Relaxed crystal structures

MnTiO3 (Pnma), relaxed in r2SCAN:
{"group": "Pnma", "cell": {"a": 5.333, "b": 7.468, "c": 5.13}, "sites": [["Mn", "4c", 0.0545, 0.25, 0.487], ["Ti", "4a", 0, 0, 0], ["O", "4c", 0.4524, 0.25, 0.6179], ["O", "8d", 0.193, 0.5618, 0.6885]]}

ErMnO3 (Pnma), relaxed in r2SCAN:
{"group": "Pnma", "cell": {"a": 5.792, "b": 7.305, "c": 5.212}, "sites": [["Er", "4c", 0.0862, 0.25, 0.4806], ["Mn", "4a", 0, 0, 0], ["O", "4c", 0.4595, 0.25, 0.6187], ["O", "8d", 0.1726, 0.556, 0.6991]]}

SmFeO3 (Pnma), relaxed in r2SCAN:
{"group": "Pnma", "cell": {"a": 5.624, "b": 7.69, "c": 5.369}, "sites": [["Sm", "4c", 0.0622, 0.25, 0.5158], ["Fe", "4a", 0, 0, 0], ["O", "4c", 0.4708, 0.25, 0.4036], ["O", "8d", 0.2009, 0.5505, 0.3]]}
